Relaxed structures from a DFT study of interstitial H near the interface of orthorhombic Hf0.5Zr0.5O2(100) on amorphous SiO2

They can include metastable forms and reference structures, such as a clean host or a free molecule. Learned potentials proposed many of the starting structures, and made any amorphous part.

A periodic cell (HHf25O174Si37Zr25, net moment 1 μB), relaxed in r2SCAN:
262
Lattice="11.3069 0 0 0.0483 11.343 0 0 0 25.8547" pbc="T T T"
O 9.686 7.99 0.003
O 11.185 10.272 0.032
O 6.731 1.065 0.162
O 2.875 6.005 0.171
O 4.943 7.648 0.226
O 7.263 8.837 0.248
O 9.306 1.881 0.284
O 0.341 6.778 0.319
O 4.875 4.112 0.403
O 2.445 10.917 0.373
Zr 9.113 4.12 0.947
Hf 1.092 4.971 0.947
Zr 2.423 1.842 0.954
Hf 3.555 9.297 1.059
Zr 11.296 8.607 1.188
Zr 4.648 5.836 1.298
Zr 6.836 10.69 1.274
Hf 10.467 0.612 1.438
Hf 5.912 2.776 1.362
Hf 8.232 7.399 1.398
O 8.802 10.738 1.738
O 4.255 1.59 1.775
O 10.918 3.682 1.824
O 6.6 6.194 1.853
O 1.863 8.442 1.879
O 7.693 3.319 2.43
O 2.031 3.414 2.44
O 5.322 10.084 2.405
O 0.943 1.09 2.46
O 8.902 5.609 2.581
O 9.916 7.927 2.558
O 6.487 1.022 2.747
O 3.216 5.586 2.671
O 4.165 7.917 2.657
O 11.042 10.236 2.686
O 0.706 6.12 2.934
O 5.293 4.028 3.004
O 7.487 8.678 2.961
O 3.014 10.722 3.026
O 9.79 1.617 3.111
Zr 4.601 0.508 3.622
Zr 0.267 2.855 3.62
Zr 2.428 7.33 3.622
Zr 7.066 5.117 3.652
Zr 9.275 9.699 3.724
Hf 7.952 1.816 4.023
Hf 3.434 4.081 4.025
Hf 10.312 6.302 4.015
Hf 5.654 8.592 3.962
Hf 1.262 10.886 3.984
O 3.497 1.988 4.454
O 10.334 4.241 4.513
O 5.825 6.532 4.464
O 1.246 8.796 4.496
O 8.096 11.102 4.525
O 0.513 1.286 5.032
O 5.071 10.34 5.035
O 7.3 3.56 5.065
O 2.758 5.817 5.131
O 9.577 8.095 5.057
O 1.683 3.559 5.235
O 8.476 5.833 5.22
O 6.188 1.299 5.34
O 3.948 8.086 5.262
O 10.719 10.387 5.274
O 4.69 4.253 5.719
O 0.19 6.523 5.718
O 6.969 8.813 5.673
O 2.481 11.083 5.717
O 9.171 2.019 5.762
Zr 2.315 1.806 6.293
Zr 9.114 4.088 6.304
Zr 4.581 6.351 6.288
Zr 0.084 8.635 6.275
Zr 6.86 10.894 6.295
Hf 10.373 0.639 6.614
Hf 8.132 7.431 6.594
Hf 3.661 9.684 6.617
Hf 5.865 2.882 6.67
Hf 1.373 5.139 6.665
O 6.44 6.233 7.106
O 1.937 8.559 7.129
O 4.147 1.738 7.187
O 10.957 3.978 7.166
O 8.689 10.838 7.175
O 0.832 1.134 7.599
O 9.901 7.962 7.648
O 7.633 3.439 7.729
O 3.155 5.661 7.703
O 5.415 10.239 7.669
O 8.791 5.697 7.848
O 11.048 10.223 7.831
O 2.001 3.399 7.944
O 4.29 7.985 7.867
O 6.537 1.165 7.991
O 0.76 6.272 8.348
O 7.523 8.569 8.329
O 9.771 1.76 8.433
O 5.244 3.958 8.429
O 3.074 10.819 8.38
Zr 6.951 5.232 8.922
Zr 2.515 7.441 8.889
Zr 9.23 9.749 8.893
Zr 4.752 0.65 8.979
Zr 0.184 2.897 8.963
Hf 1.228 10.839 9.148
Hf 10.219 6.438 9.191
Hf 5.712 8.715 9.296
Hf 7.936 1.947 9.362
Hf 3.428 4.051 9.358
O 5.7 6.617 9.686
O 1.221 8.782 9.655
O 10.313 4.371 9.831
O 3.523 1.98 9.983
O 8.298 11.294 9.982
O 0.653 1.225 10.104
O 9.618 8.175 10.244
O 2.733 5.838 10.269
O 5.154 10.468 10.274
O 7.298 3.723 10.425
O 8.419 6 10.412
O 10.726 10.399 10.367
O 6.186 1.467 10.647
O 1.604 3.563 10.642
O 3.902 8.213 10.55
O 7.035 8.965 10.943
O 11.324 6.573 11.026
O 4.66 4.305 11.066
O 2.271 10.853 11.146
O 9.153 2.227 11.156
Zr 2.186 1.571 11.533
Zr 9.045 4.303 11.512
Zr 4.467 6.411 11.462
Zr 0.16 8.695 11.462
Hf 9.99 0.429 11.666
Zr 6.762 10.975 11.692
Hf 8.259 7.586 11.849
Hf 1.238 5.29 11.867
Hf 5.91 3.057 12.134
O 6.402 6.407 12.163
O 1.857 8.252 12.299
Hf 3.396 9.519 12.301
O 10.868 4.034 12.541
O 0.234 1.541 12.566
O 8.485 11.103 12.609
O 3.579 1.062 12.916
O 3.017 5.827 12.854
O 9.91 8.223 12.898
O 8.792 5.842 13.013
O 10.998 10.372 12.958
O 5.199 10.413 13.108
O 6.16 1.291 13.176
O 7.458 3.843 13.24
O 4.632 7.774 13.188
O 1.9 3.287 13.284
Si 0.279 2.896 13.423
O 7.307 8.327 13.537
O 4.555 3.459 13.611
Si 6.124 7.275 13.577
Si 4.849 0.537 13.793
O 0.803 5.887 13.789
Si 10.357 9.321 14.033
H 1.642 0.522 14.158
Si 7.821 5.184 14.161
O 2.756 9.871 14.178
Si 2.282 6.145 14.341
Si 3.171 3.531 14.401
O 6.501 6.062 14.63
O 0.334 8.755 14.822
O 11.041 2.678 14.878
O 2.882 4.904 15.196
O 2.556 7.462 15.209
Si 1.905 8.951 15.184
O 9.231 9.63 15.155
O 4.775 0.697 15.418
O 2.868 2.369 15.494
O 8.697 4.984 15.499
O 0.314 0.277 16.015
Si 11.045 1.765 16.211
Si 4.111 1.849 16.382
O 9.529 7.354 16.436
O 9.487 1.601 16.602
O 5.054 3.177 16.555
Si 9.233 8.942 16.64
Si 9.414 5.771 16.733
O 1.817 9.571 16.7
O 10.807 5.006 17.061
Si 0.563 10.479 17.172
O 0.538 2.619 17.327
O 7.493 3.108 17.337
O 7.807 9.14 17.44
O 10.479 9.65 17.425
Si 6.032 3.607 17.77
O 3.682 1.403 17.886
Si 8.684 2.186 17.871
Si 11.085 3.806 18.13
O 8.635 5.59 18.121
O 6.09 5.183 18.172
O 0.896 11.307 18.524
O 8.054 0.952 18.687
O 9.732 3.098 18.721
Si 7.088 8.917 18.907
Si 7.342 5.82 19.026
O 5.562 2.761 19.064
O 5.47 9.057 19.182
O 0.675 4.325 19.341
O 7.328 7.389 19.335
Si 4.258 1.853 19.355
O 1.274 6.905 19.694
O 7.792 9.967 19.915
Si 8.443 0.074 19.981
Si 0.315 10.948 19.989
O 4.723 0.537 20.143
O 0.536 9.37 20.119
O 10.069 11.266 20.066
O 3.295 2.66 20.398
O 7.48 5.053 20.435
Si 1.166 5.436 20.374
O 3.083 8.737 20.403
Si 1.552 8.235 20.585
Si 4.691 8.792 20.605
O 2.636 5.103 20.925
O 0.978 0.45 21.148
O 5.083 4.369 21.208
O 7.987 0.888 21.274
O 5.185 7.437 21.349
Si 3.572 3.91 21.433
Si 4.692 0.158 21.723
Si 6.585 4.614 21.705
O 0.186 5.517 21.666
O 5.07 9.931 21.699
O 1.105 7.924 22.116
O 7.213 3.253 22.281
O 3.261 0.415 22.366
Si 7.237 1.657 22.443
Si 1.692 0.657 22.566
O 5.748 1.046 22.564
O 6.504 5.771 22.84
Si 0.464 6.609 22.839
Si 5.462 7.016 22.894
O 3.382 3.673 23.031
O 1.399 2.138 23.153
O 4.088 6.666 23.656
O 10.408 6.773 23.684
O 6.167 8.218 23.745
O 1.229 10.923 23.675
O 8.096 1.391 23.793
O 1.617 6.182 23.873
Si 2.514 2.852 24.133
Si 2.827 6.934 24.67
O 3.312 1.73 24.962
O 2.657 8.467 25.159
Si 7.928 1.902 25.29
Si 10.193 6.444 25.272
Si 5.879 8.675 25.251
Si 1.139 11.102 25.263
O 1.876 3.586 25.487
O 10.686 4.795 25.521
O 7.436 3.406 25.643
O 5.207 10.102 25.631
O 0.593 1.228 25.786
O 8.642 5.9 25.814

A periodic cell (HHf25O174Si37Zr25, net moment 1 μB), relaxed in r2SCAN:
262
Lattice="11.3069 0 0 0.0483 11.343 0 0 0 25.8547" pbc="T T T"
O 11.177 10.274 0.023
O 6.729 1.07 0.145
O 2.868 6.009 0.149
O 4.935 7.658 0.223
O 7.257 8.844 0.248
O 9.305 1.888 0.286
O 0.34 6.783 0.301
O 4.874 4.119 0.384
O 2.435 10.92 0.358
Zr 2.414 1.841 0.95
Zr 9.11 4.124 0.939
Hf 1.089 4.978 0.944
Hf 3.548 9.306 1.056
Zr 11.29 8.608 1.177
Hf 5.905 2.781 1.345
Zr 4.639 5.84 1.284
Zr 6.83 10.699 1.265
Hf 10.462 0.611 1.431
Hf 8.226 7.4 1.388
O 8.795 10.739 1.729
O 4.251 1.593 1.763
O 10.913 3.689 1.818
O 6.592 6.197 1.841
O 1.857 8.442 1.867
O 7.684 3.321 2.417
O 2.022 3.412 2.43
O 5.318 10.084 2.395
O 0.935 1.088 2.452
O 9.909 7.927 2.547
O 3.197 5.586 2.647
O 8.892 5.611 2.571
O 6.482 1.023 2.731
O 4.156 7.918 2.652
O 11.036 10.235 2.679
O 0.695 6.124 2.921
O 5.282 4.034 2.985
O 7.483 8.672 2.958
O 3.008 10.721 3.009
O 9.785 1.619 3.102
Zr 4.596 0.51 3.611
Zr 0.258 2.855 3.611
Zr 7.056 5.118 3.639
Zr 2.419 7.33 3.613
Zr 9.268 9.698 3.715
Hf 7.946 1.816 4.009
Hf 3.423 4.082 4.007
Hf 10.301 6.304 4.005
Hf 5.648 8.591 3.953
Hf 1.257 10.884 3.975
O 3.484 1.989 4.43
O 10.326 4.242 4.502
O 5.817 6.531 4.452
O 1.24 8.795 4.487
O 8.089 11.101 4.512
O 0.505 1.284 5.025
O 7.292 3.559 5.049
O 9.568 8.095 5.048
O 5.063 10.339 5.023
O 2.747 5.815 5.112
O 1.673 3.559 5.22
O 8.466 5.834 5.211
O 6.183 1.297 5.315
O 3.942 8.081 5.256
O 10.714 10.386 5.27
O 4.682 4.253 5.698
O 0.177 6.525 5.706
O 6.962 8.813 5.665
O 2.475 11.08 5.703
O 9.164 2.015 5.752
Zr 2.309 1.806 6.277
Zr 9.104 4.086 6.293
Zr 4.572 6.343 6.278
Zr 0.072 8.635 6.269
Zr 6.854 10.895 6.282
Hf 10.37 0.638 6.609
Hf 5.86 2.879 6.649
Hf 1.355 5.137 6.648
Hf 8.124 7.432 6.584
Hf 3.651 9.678 6.605
O 4.148 1.729 7.138
O 6.431 6.242 7.096
O 1.924 8.55 7.116
O 10.939 3.979 7.158
O 8.686 10.831 7.162
O 0.833 1.133 7.596
O 9.891 7.962 7.64
O 7.627 3.433 7.714
O 3.136 5.663 7.683
O 5.409 10.227 7.651
O 8.776 5.696 7.84
O 11.052 10.229 7.839
O 1.977 3.409 7.918
O 4.274 7.983 7.867
O 6.528 1.165 7.967
O 0.741 6.28 8.336
O 7.519 8.572 8.327
O 9.765 1.744 8.426
O 5.237 3.977 8.394
O 3.062 10.802 8.361
Zr 6.939 5.221 8.907
Zr 2.491 7.444 8.872
Zr 9.225 9.754 8.887
Zr 4.734 0.64 8.954
Zr 0.175 2.889 8.963
Hf 10.201 6.425 9.182
Hf 1.229 10.866 9.157
Hf 7.926 1.927 9.349
Hf 3.413 4.045 9.316
Hf 5.71 8.712 9.277
O 5.699 6.623 9.676
O 1.232 8.809 9.674
O 3.512 1.989 9.835
O 10.302 4.367 9.826
O 8.259 11.268 9.961
O 0.654 1.242 10.118
O 9.601 8.169 10.238
O 2.715 5.845 10.251
O 5.146 10.454 10.27
O 7.285 3.698 10.401
O 8.405 5.982 10.409
O 10.723 10.408 10.383
O 3.885 8.206 10.546
O 6.181 1.445 10.639
O 1.611 3.571 10.635
O 4.645 4.329 11.027
O 11.317 6.572 11.012
O 7.014 8.956 10.956
O 9.172 2.212 11.137
O 2.388 10.9 11.161
Zr 4.455 6.394 11.438
Zr 2.249 1.618 11.54
Zr 9.013 4.276 11.511
Zr 0.122 8.679 11.451
Hf 10.026 0.445 11.694
Zr 6.741 10.967 11.684
Hf 1.23 5.281 11.848
Hf 8.23 7.56 11.841
Hf 5.804 3.034 12.085
O 6.383 6.393 12.154
Hf 3.397 9.454 12.247
O 1.826 8.256 12.304
O 10.871 4.001 12.511
O 0.295 1.488 12.646
O 8.461 11.166 12.598
O 3.004 5.822 12.842
O 9.876 8.196 12.89
O 8.761 5.805 13.012
O 10.97 10.341 12.969
O 5.997 1.266 13.161
O 7.408 3.804 13.231
O 4.612 7.76 13.178
O 5.141 10.382 13.151
O 1.904 3.288 13.319
O 3.275 0.835 13.41
Si 0.286 2.891 13.423
O 7.283 8.302 13.54
O 4.524 3.428 13.645
Si 6.102 7.249 13.573
O 0.787 5.88 13.774
H 2.699 0.147 13.883
Si 4.839 0.457 13.931
Si 10.313 9.289 14.03
Si 7.779 5.139 14.153
O 2.644 9.915 14.162
Si 2.265 6.147 14.324
Si 3.157 3.535 14.447
O 6.461 6.029 14.618
O 0.276 8.717 14.838
O 11.028 2.718 14.88
O 9.18 9.615 15.137
O 2.865 4.925 15.21
O 2.539 7.483 15.171
Si 1.843 8.948 15.177
O 4.825 0.672 15.547
O 8.655 4.981 15.505
O 2.884 2.381 15.564
O 0.356 0.305 15.96
Si 11.063 1.785 16.195
O 9.503 7.355 16.445
Si 4.126 1.864 16.455
O 9.514 1.592 16.605
O 5.073 3.184 16.608
Si 9.201 8.945 16.63
Si 9.394 5.766 16.728
O 1.774 9.572 16.693
O 10.795 5.008 17.039
Si 0.531 10.511 17.142
O 0.56 2.639 17.309
O 7.514 3.089 17.373
O 7.783 9.145 17.439
O 10.44 9.693 17.39
Si 6.061 3.598 17.819
Si 8.72 2.173 17.883
O 3.684 1.42 17.951
Si 11.102 3.819 18.115
O 8.646 5.581 18.136
O 6.109 5.173 18.211
O 0.779 0.018 18.49
O 8.116 0.922 18.69
O 9.766 3.093 18.724
Si 7.094 8.916 18.919
O 5.595 2.749 19.113
Si 7.364 5.82 19.053
O 5.48 9.061 19.2
O 0.7 4.348 19.315
O 7.345 7.391 19.345
Si 4.281 1.856 19.412
O 1.31 6.914 19.683
O 7.817 9.954 19.924
Si 8.464 0.06 20.005
O 0.587 9.387 20.046
Si 0.331 10.964 19.978
O 4.739 0.532 20.188
O 10.086 11.249 20.164
O 3.319 2.664 20.45
Si 1.181 5.449 20.364
O 3.105 8.742 20.436
O 7.506 5.061 20.465
Si 1.567 8.248 20.572
Si 4.712 8.79 20.628
O 2.64 5.109 20.936
O 1.045 0.451 21.115
O 5.093 4.399 21.223
O 7.957 0.894 21.265
O 5.212 7.429 21.355
Si 3.586 3.932 21.461
O 0.183 5.537 21.641
Si 6.598 4.622 21.727
O 5.101 9.921 21.727
Si 4.711 0.145 21.765
O 1.064 7.957 22.089
O 7.208 3.252 22.298
O 3.279 0.386 22.409
Si 7.24 1.656 22.456
Si 1.71 0.658 22.56
O 5.756 1.04 22.611
Si 0.451 6.63 22.817
O 6.519 5.772 22.867
Si 5.475 7.016 22.904
O 1.423 2.146 23.134
O 3.397 3.701 23.058
O 4.092 6.675 23.651
O 10.398 6.774 23.67
O 6.175 8.222 23.75
O 1.205 10.935 23.66
O 8.123 1.39 23.79
O 1.615 6.211 23.84
Si 2.519 2.86 24.136
Si 2.822 6.947 24.655
O 3.313 1.735 24.964
O 2.655 8.477 25.147
Si 7.933 1.905 25.284
Si 10.188 6.447 25.261
Si 5.874 8.683 25.251
Si 1.127 11.106 25.25
O 1.868 3.587 25.486
O 10.684 4.799 25.513
O 7.436 3.409 25.628
O 5.202 10.111 25.624
O 0.584 1.232 25.776
O 8.638 5.902 25.805
O 9.68 7.992 25.847

A periodic cell (HHf25O174Si37Zr25, net moment 1 μB), relaxed in r2SCAN:
262
Lattice="11.3069 0 0 0.0483 11.343 0 0 0 25.8547" pbc="T T T"
O 11.181 10.262 0.029
O 6.726 1.052 0.158
O 2.86 6.001 0.159
O 4.931 7.646 0.223
O 7.254 8.833 0.243
O 9.304 1.869 0.279
O 0.333 6.772 0.302
O 4.872 4.106 0.386
O 2.439 10.915 0.371
Zr 9.107 4.108 0.934
Hf 1.082 4.967 0.946
Zr 2.413 1.834 0.951
Hf 3.548 9.297 1.065
Zr 11.289 8.595 1.182
Hf 5.902 2.767 1.347
Zr 4.637 5.829 1.286
Zr 6.832 10.68 1.276
Hf 10.462 0.601 1.435
Hf 8.223 7.39 1.387
O 8.797 10.73 1.732
O 4.247 1.583 1.769
O 10.912 3.67 1.814
O 6.59 6.188 1.841
O 1.855 8.435 1.872
O 7.684 3.307 2.413
O 2.022 3.401 2.433
O 5.311 10.075 2.4
O 0.937 1.076 2.457
O 9.905 7.915 2.546
O 8.893 5.598 2.564
O 6.478 1.009 2.741
O 3.201 5.575 2.653
O 4.154 7.907 2.651
O 11.033 10.225 2.688
O 0.696 6.112 2.913
O 7.48 8.676 2.947
O 5.284 4.022 2.986
O 3.006 10.709 3.021
O 9.784 1.609 3.101
Zr 4.592 0.501 3.619
Zr 0.26 2.841 3.614
Zr 7.06 5.105 3.636
Zr 2.419 7.322 3.616
Zr 9.269 9.685 3.722
Hf 7.947 1.805 4.012
Hf 3.426 4.071 4.01
Hf 10.304 6.291 4
Hf 5.646 8.586 3.953
Hf 1.254 10.872 3.986
O 3.494 1.981 4.448
O 5.822 6.526 4.447
O 10.329 4.23 4.495
O 1.238 8.785 4.488
O 8.097 11.093 4.521
O 0.504 1.274 5.033
O 7.294 3.547 5.045
O 9.571 8.08 5.04
O 5.066 10.334 5.03
O 2.755 5.806 5.113
O 1.679 3.549 5.223
O 8.469 5.819 5.198
O 6.186 1.286 5.332
O 3.943 8.081 5.251
O 10.72 10.367 5.293
O 9.169 2.003 5.744
O 4.689 4.245 5.697
O 0.191 6.515 5.693
O 6.966 8.809 5.654
O 2.481 11.079 5.708
Zr 2.307 1.799 6.292
Zr 9.11 4.072 6.284
Zr 4.588 6.341 6.267
Zr 0.075 8.613 6.282
Zr 6.864 10.883 6.288
Hf 10.363 0.626 6.625
Hf 1.372 5.131 6.647
Hf 8.127 7.42 6.573
Hf 3.655 9.682 6.607
Hf 5.856 2.874 6.656
O 10.958 3.986 7.14
O 6.434 6.229 7.087
O 1.937 8.561 7.111
O 4.144 1.723 7.179
O 8.683 10.821 7.181
O 0.836 1.112 7.605
O 9.887 7.943 7.621
O 7.624 3.434 7.705
O 3.158 5.657 7.684
O 5.41 10.233 7.669
O 8.783 5.679 7.815
O 4.293 7.982 7.844
O 1.997 3.399 7.936
O 11.02 10.218 7.888
O 6.538 1.155 7.984
O 0.761 6.294 8.313
O 7.515 8.565 8.296
O 9.765 1.778 8.385
O 5.227 3.955 8.399
O 3.067 10.817 8.379
Zr 6.957 5.221 8.913
Zr 2.534 7.422 8.855
Zr 9.2 9.723 8.916
Zr 4.762 0.635 8.972
Zr 0.156 2.91 8.955
Hf 10.207 6.365 9.158
Hf 1.223 10.853 9.16
Hf 7.937 1.969 9.343
Hf 3.439 4.051 9.338
Hf 5.706 8.714 9.277
O 1.267 8.792 9.63
O 5.683 6.626 9.672
O 10.318 4.368 9.791
O 3.548 1.981 9.97
O 8.37 11.32 9.981
O 0.601 1.227 10.129
O 9.654 8.118 10.197
O 2.733 5.832 10.254
O 5.152 10.459 10.29
O 7.226 3.715 10.381
O 8.356 6.026 10.388
O 3.887 8.223 10.542
O 10.76 10.344 10.498
O 6.222 1.439 10.647
O 1.625 3.545 10.642
O 7.112 9.018 10.848
O 0.079 6.551 10.977
O 9.202 2.243 11.08
O 4.664 4.323 11.062
O 2.293 10.884 11.131
Zr 4.472 6.422 11.442
Zr 0.214 8.561 11.365
Zr 2.211 1.597 11.502
Hf 9.988 0.507 11.618
Zr 8.97 4.318 11.571
Zr 6.771 10.982 11.704
Hf 8.27 7.615 11.794
Hf 1.258 5.245 11.861
Hf 5.971 3.109 12.118
O 6.401 6.488 12.16
O 1.854 8.293 12.339
Hf 3.403 9.553 12.297
O 10.878 4.023 12.531
O 0.309 1.519 12.622
O 8.509 11.174 12.598
O 3.02 5.854 12.838
O 9.912 8.482 12.796
O 3.494 1.079 12.981
O 8.806 6.018 13.077
O 5.168 10.468 13.114
O 6.132 1.334 13.162
O 4.613 7.852 13.164
O 1.912 3.337 13.287
O 7.433 3.997 13.296
O 10.937 10.652 13.344
Si 0.301 2.916 13.423
O 7.277 8.491 13.42
Si 6.125 7.408 13.541
O 4.571 3.486 13.606
Si 4.82 0.597 13.794
O 0.804 5.913 13.771
H 0.346 11.1 13.82
Si 10.294 9.314 14.123
Si 7.823 5.338 14.198
O 2.64 9.955 14.157
Si 2.284 6.172 14.319
Si 3.194 3.567 14.396
O 6.527 6.262 14.653
O 0.298 8.732 14.833
O 11.06 2.694 14.88
O 2.895 4.944 15.186
O 2.563 7.499 15.179
Si 1.885 8.967 15.172
O 9.144 9.542 15.216
O 4.778 0.733 15.423
O 2.875 2.41 15.495
O 8.664 5.073 15.552
O 0.376 0.294 15.962
Si 11.076 1.777 16.204
Si 4.114 1.882 16.388
O 9.525 1.57 16.598
O 5.069 3.199 16.581
O 9.588 7.359 16.578
Si 9.223 8.93 16.729
O 1.796 9.567 16.698
Si 9.426 5.769 16.807
O 10.807 4.968 17.079
Si 0.571 10.513 17.164
O 0.568 2.609 17.33
O 7.519 3.075 17.347
O 10.468 9.722 17.422
O 7.803 9.129 17.515
Si 6.064 3.589 17.795
O 3.682 1.421 17.888
Si 8.707 2.142 17.868
Si 11.097 3.773 18.15
O 6.133 5.159 18.216
O 8.675 5.559 18.207
O 0.825 0.017 18.508
O 8.083 0.892 18.664
O 9.754 3.041 18.732
Si 7.081 8.895 18.976
O 5.591 2.729 19.08
Si 7.368 5.798 19.091
O 5.463 9.022 19.208
Si 4.267 1.844 19.361
O 0.683 4.289 19.361
O 7.346 7.369 19.395
O 1.256 6.877 19.682
Si 8.445 0.058 19.997
O 0.569 9.368 20.033
O 7.769 9.961 19.979
Si 0.32 10.947 19.976
O 4.707 0.514 20.142
O 10.068 11.222 20.098
O 3.309 2.66 20.401
Si 1.165 5.416 20.382
O 3.074 8.689 20.413
O 7.501 5.032 20.498
Si 1.533 8.215 20.561
Si 4.676 8.757 20.626
O 2.64 5.101 20.927
O 0.991 0.43 21.141
O 7.996 0.935 21.25
O 5.089 4.368 21.219
Si 3.577 3.908 21.439
O 5.188 7.408 21.363
Si 4.684 0.137 21.723
O 0.181 5.501 21.668
O 5.042 9.906 21.71
Si 6.581 4.601 21.753
O 1.034 7.938 22.081
O 7.189 3.238 22.341
O 3.261 0.412 22.373
Si 7.237 1.64 22.453
Si 1.691 0.65 22.567
O 5.757 1.006 22.557
Si 0.438 6.613 22.827
O 6.494 5.757 22.884
Si 5.456 7.005 22.914
O 3.377 3.67 23.034
O 1.394 2.133 23.143
O 4.076 6.665 23.662
O 10.383 6.762 23.672
O 6.158 8.219 23.746
O 1.222 10.916 23.672
O 8.1 1.349 23.794
O 1.605 6.21 23.85
Si 2.506 2.846 24.132
Si 2.811 6.942 24.669
O 3.304 1.722 24.957
O 2.646 8.473 25.156
Si 7.926 1.882 25.285
Si 10.18 6.436 25.264
Si 5.867 8.675 25.252
Si 1.133 11.094 25.261
O 1.867 3.58 25.482
O 10.679 4.788 25.512
O 7.434 3.389 25.624
O 5.197 10.101 25.632
O 0.585 1.22 25.779
O 8.631 5.89 25.803
O 9.675 7.982 25.849
